Relaxed structures from a DFT study of the aqueous equilibrium [VO(C2H5NO2)(OH)2(H2O)2]⁺ ⇌ [VO2(C2H4NO2)(H2O)] + 2 H2O + H⁺; ligand, in any protonation state: glycinate

They can include metastable forms and fragments. Learned potentials proposed many of the starting structures.

A dissolved species with 12 outer waters (2 C, 32 H, 1 N, 18 O and 1 V atoms, singlet), relaxed in B3LYP-D4 in a continuum of water:
54
pbc="F F F"
V -1.06 0.8 -1.199
N -1.167 -0.794 -2.617
C -0.093 -1.794 -2.482
C 1.034 -1.228 -1.633
O 0.82 -0.074 -1.14
O 2.081 -1.878 -1.434
H -1.122 -0.349 -3.542
H -2.089 -1.233 -2.529
H 0.306 -2.091 -3.463
H -0.476 -2.697 -1.988
O -2.683 0.912 -1.034
O -1.293 -1.046 0.199
O -0.625 1.955 -2.254
O -0.451 1.731 0.455
H -2.102 -0.923 0.73
H -0.57 -1.169 0.865
H 0.552 1.871 0.527
H -0.748 1.381 1.346
O -3.492 0.082 1.58
H -3.5 0.539 0.715
H -4.405 -0.197 1.746
O -0.18 3.23 3.778
H -0.525 2.348 3.511
H -0.192 3.225 4.747
O -4.123 -1.411 -1.72
H -3.758 -0.571 -1.37
H -3.973 -2.051 -1.009
O 2.964 -0.539 0.999
H 2.791 -0.981 0.141
H 2.746 0.406 0.834
O 2.005 3.01 -2.007
H 2.599 2.542 -2.613
H 1.12 2.615 -2.169
O 0.816 -3.765 3.299
H 0.156 -3.938 3.989
H 0.666 -4.462 2.641
O -0.358 1.112 -4.948
H 0.566 0.853 -5.088
H -0.35 1.589 -4.094
O 2.12 2.112 0.597
H 2.257 2.817 1.279
H 2.245 2.517 -0.295
O 0.57 -1.249 2.173
H 0.66 -2.142 2.579
H 1.462 -1.008 1.817
O 2.213 3.917 2.625
H 2.924 3.755 3.263
H 1.38 3.662 3.095
O -1.109 0.796 2.849
H -2.015 0.494 2.624
H -0.521 0.006 2.768
O 2.308 -4.447 -2.405
H 1.414 -4.714 -2.666
H 2.202 -3.524 -2.073
